Crystal record: Ca6HfSe7S (I4mm)

Ca6HfSe7S was derived from Ca6HfS8 (Fm-3m; itself a constructed crystal) by replacing 87.5% of the S by Se in an ordered pattern.

Structure relaxed by r2SCAN in our DFT code. Also run on that structure: the hybrid HSE06 (our DFT code). Relaxed separately: PBEsol (our DFT code).

Computing times, on virtual CPUs of a shared AMD EPYC server
Method | k-points | One run
r2SCAN (our DFT code) | 4×4×4 | 1.7 min on 1 CPU
PBEsol (our DFT code) | 4×4×4 | 70 s on 1 CPU
HSE06 (our DFT code) | 2×2×2 | 42 s on 2 CPUs
DD-RSH-CAM (VASP) | 2×2×2 | not given
One run is the wall time to compute the 15-atom cell from scratch, at fixed geometry with those k-points, plus any analysis of its bands, orbitals and charges, which differs between methods. One run of DD-RSH-CAM (VASP) leaves out the run for its permittivity.

The formation energy's elemental references include the S8 molecule.

data_Ca6HfSe7S
_symmetry_space_group_name_H-M 'I4mm'
_symmetry_Int_Tables_number 107
_cell_length_a 8.266
_cell_length_b 8.266
_cell_length_c 11.768
_cell_angle_alpha 90
_cell_angle_beta 90
_cell_angle_gamma 90
loop_
_atom_site_label
_atom_site_fract_x
_atom_site_fract_y
_atom_site_fract_z
Se1 0 0.5 0.2492
Se2 0.2676 0.2676 0.4996
Se3 0 0 0.2291
S1 0 0 0.7794
Ca1 0.253 0.253 0.2498
Ca2 0 0.5 0.4992
Hf1 0 0 0.9973

Hf has 1 S at 2.56 and 5 Se at 2.72 to 2.73 Å.

Property | r2SCAN | HSE06 | PBEsol
Band gap (eV) | 2.29 | 2.78 | 1.72
Formation energy (eV/atom) | −2.187 | n/a | −1.917
Volume per atom (Å³) | 26.81 | n/a | 25.93
Mean static permittivity | 11.7 | n/a | 13.0
Bulk modulus (GPa) | n/a | n/a | 47
Harmonic-mean electron mass (m_e) | 0.566 | n/a | 0.504

In r2SCAN the gap is direct; the valence edge is mainly Se p; the conduction edge is mainly Hf d and Ca d.

At 0 K, r2SCAN finds no imaginary vibration at the zone centre. Its r2SCAN energy of mixing from Ca6HfS8 and Ca6HfSe8 in the Fm-3m structure is +3 meV/atom.